Relaxed structures: Pd(111) on PbWO4(101) (scheelite structure)

The metal film is strained to fit the substrate, and the learned potential PET-MAD placed it. DFT then relaxed the substrate's upper half and the film's two nearest planes, with the rest of the film rigid.

The substrate's slab alone (48 O, 12 Pb and 12 W atoms), relaxed in r2SCAN+rVV10:
72
Lattice="2.0925 5.0349 0 -19.2184 5.0349 0 0 0 28.6261" pbc="T T F"
O -13.993 3.898 5.5
O -6.89 3.898 5.5
O 0.214 3.898 5.5
Pb -11.497 4.64 5.634
Pb -4.394 4.64 5.634
Pb -16.508 9.675 5.634
O -9.619 3.131 6.036
O -2.516 3.131 6.036
O -14.631 8.166 6.036
O -16.553 5.927 6.412
O -9.449 5.927 6.412
O -2.346 5.927 6.412
W -7.962 3.158 6.676
W -0.858 3.158 6.676
W -12.973 8.193 6.676
O -0.282 1.444 6.915
O -12.396 6.479 6.915
O -5.293 6.479 6.915
O -12.057 3.486 7.589
O -4.953 3.486 7.589
O -17.068 8.52 7.589
W -4.372 1.792 7.921
W -16.487 6.827 7.921
W -9.384 6.827 7.921
O -14.953 4.036 8.241
O -7.85 4.036 8.241
O -0.746 4.036 8.241
O -2.745 1.899 8.644
O -14.86 6.934 8.644
O -7.756 6.934 8.644
O -17.508 5.908 9.067
O -10.404 5.908 9.067
O -3.301 5.908 9.067
Pb -0.826 0.343 9.182
Pb -12.941 5.378 9.182
Pb -5.837 5.378 9.182
Pb -9.306 3.912 10.389
Pb -2.202 3.912 10.389
Pb -14.317 8.947 10.389
O -11.885 3.238 10.479
O -4.782 3.238 10.479
O -16.896 8.273 10.479
O -7.455 2.3 10.931
O -0.352 2.3 10.931
O -12.466 7.335 10.931
O -14.437 5.199 11.332
O -7.333 5.199 11.332
O -0.23 5.199 11.332
W -5.814 2.382 11.645
W -17.929 7.417 11.645
W -10.826 7.417 11.645
O -17.355 5.724 11.99
O -10.252 5.724 11.99
O -3.148 5.724 11.99
O -9.876 2.765 12.655
O -2.772 2.765 12.655
O -14.887 7.8 12.655
W -2.192 1.058 12.89
W -14.307 6.093 12.89
W -7.203 6.093 12.89
O -5.709 3.324 13.133
O -17.824 8.359 13.133
O -10.72 8.359 13.133
O -0.526 1.087 13.52
O -12.641 6.121 13.52
O -5.537 6.121 13.52
Pb -10.817 4.576 13.933
Pb -3.713 4.576 13.933
Pb -15.828 9.611 13.933
O -15.368 5.353 14.068
O -8.264 5.353 14.068
O -1.161 5.353 14.068

The strained film alone (64 Pd atoms), relaxed in r2SCAN+rVV10:
64
Lattice="2.0925 5.0349 0 -19.2184 5.0349 0 0 0 28.6261" pbc="T T F"
Pd -5.516 1.843 16.323
Pd -2.721 2.158 16.323
Pd 0.074 2.472 16.323
Pd -12.853 3.417 16.323
Pd -10.059 3.731 16.323
Pd -7.264 4.046 16.323
Pd -4.469 4.361 16.323
Pd -1.675 4.675 16.323
Pd 1.12 4.99 16.323
Pd -17.396 5.305 16.323
Pd -14.602 5.619 16.323
Pd -11.807 5.934 16.323
Pd -9.012 6.249 16.323
Pd -6.218 6.563 16.323
Pd -16.35 7.822 16.323
Pd -13.556 8.137 16.323
Pd -4.058 1.234 18.561
Pd -1.263 1.549 18.561
Pd -8.601 3.122 18.561
Pd -5.807 3.437 18.561
Pd -3.012 3.752 18.561
Pd -0.217 4.066 18.561
Pd -15.939 4.696 18.561
Pd -13.144 5.01 18.561
Pd -10.349 5.325 18.561
Pd -7.555 5.64 18.561
Pd -4.76 5.954 18.561
Pd -17.687 6.899 18.561
Pd -14.893 7.213 18.561
Pd -12.098 7.528 18.561
Pd -9.303 7.843 18.561
Pd -16.641 9.416 18.561
Pd 0.205 0.939 20.767
Pd -7.132 2.513 20.767
Pd -4.338 2.827 20.767
Pd -1.543 3.142 20.767
Pd 1.252 3.457 20.767
Pd -14.47 4.086 20.767
Pd -11.675 4.401 20.767
Pd -8.881 4.715 20.767
Pd -6.086 5.03 20.767
Pd -3.291 5.345 20.767
Pd -0.497 5.66 20.767
Pd -16.218 6.289 20.767
Pd -13.424 6.604 20.767
Pd -10.629 6.918 20.767
Pd -7.834 7.233 20.767
Pd -15.172 8.806 20.767
Pd -5.618 1.883 23.014
Pd -2.823 2.198 23.014
Pd -0.029 2.513 23.014
Pd -12.956 3.457 23.014
Pd -10.161 3.771 23.014
Pd -7.366 4.086 23.014
Pd -4.572 4.401 23.014
Pd -1.777 4.715 23.014
Pd 1.018 5.03 23.014
Pd -17.499 5.345 23.014
Pd -14.704 5.659 23.014
Pd -11.909 5.974 23.014
Pd -9.115 6.289 23.014
Pd -6.32 6.604 23.014
Pd -16.452 7.862 23.014
Pd -13.658 8.177 23.014
